Relaxed crystal structures

SmCo4B (P6/mmm), relaxed in r2SCAN:
{"group": "P6/mmm", "cell": {"a": 5.063, "c": 6.76}, "sites": [["Sm", "1a", 0, 0, 0], ["Sm", "1b", 0, 0, 0.5], ["Co", "2c", "1/3", "2/3", 0], ["Co", "6i", 0.5, 0, 0.2863], ["B", "2d", "1/3", "2/3", 0.5]]}

LuFe4B (P6/mmm), relaxed in r2SCAN:
{"group": "P6/mmm", "cell": {"a": 5.014, "c": 7.015}, "sites": [["Lu", "1a", 0, 0, 0], ["Lu", "1b", 0, 0, 0.5], ["Fe", "2c", "1/3", "2/3", 0], ["Fe", "6i", 0.5, 0, 0.2849], ["B", "2d", "1/3", "2/3", 0.5]]}

SmFe4B (P6/mmm), relaxed in r2SCAN:
{"group": "P6/mmm", "cell": {"a": 5.122, "c": 7.083}, "sites": [["Sm", "1a", 0, 0, 0], ["Sm", "1b", 0, 0, 0.5], ["Fe", "2c", "1/3", "2/3", 0], ["Fe", "6i", 0.5, 0, 0.2856], ["B", "2d", "1/3", "2/3", 0.5]]}

LuFe3CoB (P6/mmm), relaxed in r2SCAN:
{"group": "P6/mmm", "cell": {"a": 5.024, "c": 7.005}, "sites": [["Lu", "1a", 0, 0, 0], ["Lu", "1b", 0, 0, 0.5], ["Co", "2c", "1/3", "2/3", 0], ["Fe", "6i", 0.5, 0, 0.2824], ["B", "2d", "1/3", "2/3", 0.5]]}

LuScFe8B2 (P6/mmm), relaxed in r2SCAN:
{"group": "P6/mmm", "cell": {"a": 4.988, "c": 6.98}, "sites": [["Lu", "1a", 0, 0, 0], ["Sc", "1b", 0, 0, 0.5], ["Fe", "2c", "1/3", "2/3", 0], ["Fe", "6i", 0.5, 0, 0.2866], ["B", "2d", "1/3", "2/3", 0.5]]}

LuZrFe8B2 (P6/mmm), relaxed in r2SCAN:
{"group": "P6/mmm", "cell": {"a": 4.967, "c": 7.034}, "sites": [["Lu", "1a", 0, 0, 0], ["Zr", "1b", 0, 0, 0.5], ["Fe", "2c", "1/3", "2/3", 0], ["Fe", "6i", 0.5, 0, 0.2849], ["B", "2d", "1/3", "2/3", 0.5]]}

LuMgFe8B2 (P6/mmm), relaxed in r2SCAN:
{"group": "P6/mmm", "cell": {"a": 5.042, "c": 6.875}, "sites": [["Lu", "1a", 0, 0, 0], ["Mg", "1b", 0, 0, 0.5], ["Fe", "2c", "1/3", "2/3", 0], ["Fe", "6i", 0.5, 0, 0.2919], ["B", "2d", "1/3", "2/3", 0.5]]}

SmFeCo3B (P6/mmm), relaxed in r2SCAN:
{"group": "P6/mmm", "cell": {"a": 5.109, "c": 6.811}, "sites": [["Sm", "1a", 0, 0, 0], ["Sm", "1b", 0, 0, 0.5], ["Fe", "2c", "1/3", "2/3", 0], ["Co", "6i", 0.5, 0, 0.2874], ["B", "2d", "1/3", "2/3", 0.5]]}

ThMgFe8B2 (P6/mmm), relaxed in r2SCAN:
{"group": "P6/mmm", "cell": {"a": 5.123, "c": 6.933}, "sites": [["Th", "1a", 0, 0, 0], ["Mg", "1b", 0, 0, 0.5], ["Fe", "2c", "1/3", "2/3", 0], ["Fe", "6i", 0.5, 0, 0.2952], ["B", "2d", "1/3", "2/3", 0.5]]}

LuScFe8B2 (P6/mmm), relaxed in r2SCAN:
{"group": "P6/mmm", "cell": {"a": 4.998, "c": 13.964}, "sites": [["Sc", "2e", 0, 0, 0.1121], ["Lu", "2e", 0, 0, 0.3578], ["B", "4h", "1/3", "2/3", 0.1072], ["Fe", "4h", "1/3", "2/3", 0.3559], ["Fe", "3f", 0.5, 0, 0], ["Fe", "6i", 0.5, 0, 0.2135], ["Fe", "3g", 0.5, 0, 0.5]]}
